Relaxed surfaces of CuAlSnSe4 (I-4)

Miller indices refer to the conventional cell with roughly a = 5.6 Å, c = 10.8 Å. A slab's termination, or an adsorbate's site, needn't be the most stable one. Unless it was free, the lattice is the bulk crystal's, which may come from another functional.

A (100) slab (4 Al, 4 Cu, 16 Se and 4 Sn atoms), relaxed in r2SCAN+rVV10:
28
Lattice="5.5614 0 0 0 11.1216 0 0 0 25.672" pbc="T T F"
Se 3.996 6.735 6.998
Se 1.315 9.845 7.308
Sn 5.308 8.191 8.445
Cu 3.027 6.009 8.985
Al 2.21 10.617 9.292
Se 1.295 1.596 9.837
Se 4.285 4.222 9.89
Se 1.342 7.079 10.198
Se 4.118 9.689 10.264
Cu 0.176 0.042 11.292
Al 5.539 5.582 11.427
Sn 2.858 2.823 11.492
Se 1.543 9.757 12.725
Se 3.992 6.86 12.772
Se 4.35 1.299 12.9
Se 1.237 4.196 12.947
Al 2.803 0.021 14.245
Sn 5.484 8.384 14.18
Cu 2.604 5.603 14.38
Se 4.224 4.128 15.408
Se 1.439 1.518 15.474
Se 1.486 7.157 15.835
Se 4.057 9.783 15.782
Al 0.571 5.056 16.38
Cu 5.315 0.448 16.687
Sn 3.034 2.63 17.227
Se 1.466 4.284 18.364
Se 4.347 1.174 18.674

A (001) slab (6 Al, 6 Cu, 24 Se and 6 Sn atoms), relaxed in r2SCAN+rVV10 with the first 16 atoms held:
42
Lattice="5.5614 0 0 0 11.1229 0 0 0 30.9624" pbc="T T F"
Sn 0 2.781 12.701
Sn 0 8.342 12.701
Se 4.037 1.27 14.098
Se 1.525 4.292 14.098
Se 4.037 6.831 14.098
Se 1.525 9.853 14.098
Cu 0 0 15.481
Al 2.781 2.781 15.481
Cu 0 5.561 15.481
Al 2.781 8.342 15.481
Se 1.27 1.525 16.864
Se 4.292 4.037 16.864
Se 1.27 7.086 16.864
Se 4.292 9.598 16.864
Sn 2.781 0 18.262
Sn 2.781 5.561 18.262
Sn 2.102 1.126 7.515
Se 4.513 1.605 8.519
Se 1.854 4.655 8.482
Se 3.643 6.425 8.462
Se 1.461 9.834 8.485
Cu 2.764 2.807 9.799
Al 5.509 5.546 9.846
Cu 2.83 8.245 9.798
Al 0.004 11.063 9.897
Se 1.41 6.857 11.231
Se 4.027 9.791 11.234
Se 1.528 1.291 11.262
Se 4.075 4.266 11.296
Se 4.268 1.542 19.587
Se 1.363 3.966 19.594
Se 1.271 9.701 19.8
Se 4.272 6.921 19.864
Al 5.516 0.159 21.098
Cu 2.824 2.749 21.118
Al 0.124 5.347 21.076
Cu 2.811 8.429 21.237
Se 0.973 1.925 22.469
Se 4.685 3.589 22.467
Se 1.271 6.924 22.457
Se 3.977 10.131 22.54
Sn 4.424 7.697 23.407

A (103) slab (4 Al, 4 Cu, 16 Se and 4 Sn atoms), relaxed in r2SCAN+rVV10 with the first 10 atoms held:
28
Lattice="5.5614 0 0 -2.7807 10.0257 0 0 0 26.3016" pbc="T T F"
Cu 2.781 0.771 10.996
Se 4.05 2.806 11.301
Se -1.525 6.458 12.226
Al 2.781 8.482 12.538
Se 1.511 0.269 12.992
Sn 0 2.313 13.309
Se 1.525 4.345 13.634
Cu 0 6.169 14.081
Se 1.27 8.205 14.385
Se 4.037 1.831 15.31
Se 4.201 3.384 7.576
Sn 3.495 0.809 7.95
Se -1.409 7.376 8.056
Cu 3.183 5.312 8.483
Se 1.163 1.036 9.176
Al 0.069 3.127 9.44
Se 1.49 4.92 10.076
Sn -0.114 6.939 10.104
Se 1.48 8.923 10.576
Al 2.739 3.821 15.655
Se -1.246 5.614 16.143
Sn 2.797 7.671 16.386
Se -1.545 9.942 16.6
Cu -0.229 1.684 17.345
Se 1.611 3.274 17.75
Al 0.436 9.893 17.864
Se 1.271 7.795 18.445
Se 3.495 1.97 18.906

A (001) slab (8 Al, 8 Cu, 32 Se and 8 Sn atoms), relaxed in r2SCAN+rVV10 with the first 18 atoms held:
56
Lattice="5.5614 0 0 0 11.1229 0 0 0 36.5232" pbc="T T F"
Cu 0 0 15.481
Al 2.781 2.781 15.481
Cu 0 5.561 15.481
Al 2.781 8.342 15.481
Se 1.27 1.525 16.864
Se 4.292 4.037 16.864
Se 1.27 7.086 16.864
Se 4.292 9.598 16.864
Sn 2.781 0 18.262
Sn 2.781 5.561 18.262
Se 4.306 1.511 19.659
Se 1.256 4.05 19.659
Se 4.306 7.072 19.659
Se 1.256 9.612 19.659
Al 0 0 21.042
Cu 2.781 2.781 21.042
Al 0 5.561 21.042
Cu 2.781 8.342 21.042
Sn 2.121 1.131 7.504
Se 4.535 1.613 8.504
Se 1.858 4.652 8.53
Se 3.641 6.417 8.507
Se 1.468 9.832 8.461
Cu 2.799 2.79 9.808
Cu 2.809 8.246 9.814
Al 5.511 5.543 9.891
Al 0.015 11.059 9.874
Se 1.566 1.249 11.246
Se 4.002 9.826 11.209
Se 4.113 4.218 11.329
Se 1.376 6.899 11.264
Sn 0.071 2.726 12.711
Sn 5.495 8.391 12.713
Se 4.049 1.261 14.095
Se 1.535 4.296 14.1
Se 4.018 6.83 14.099
Se 1.519 9.859 14.094
Se 1.526 1.272 22.414
Se 4.049 4.327 22.436
Se 1.501 6.797 22.441
Se 4.041 9.85 22.415
Sn 0.062 2.844 23.808
Sn 5.503 8.29 23.825
Se 4.18 1.235 25.119
Se 1.463 9.85 25.108
Se 1.525 4.18 25.441
Se 4.022 6.887 25.387
Al 2.933 2.575 26.626
Cu 0.05 11.099 26.627
Al 2.709 8.504 26.65
Cu 0.031 5.644 26.82
Se 1.909 0.809 27.984
Se 4.062 4.139 28.041
Se 3.759 10.274 27.983
Se 1.185 7.36 28.112
Sn 1.651 4.929 28.988
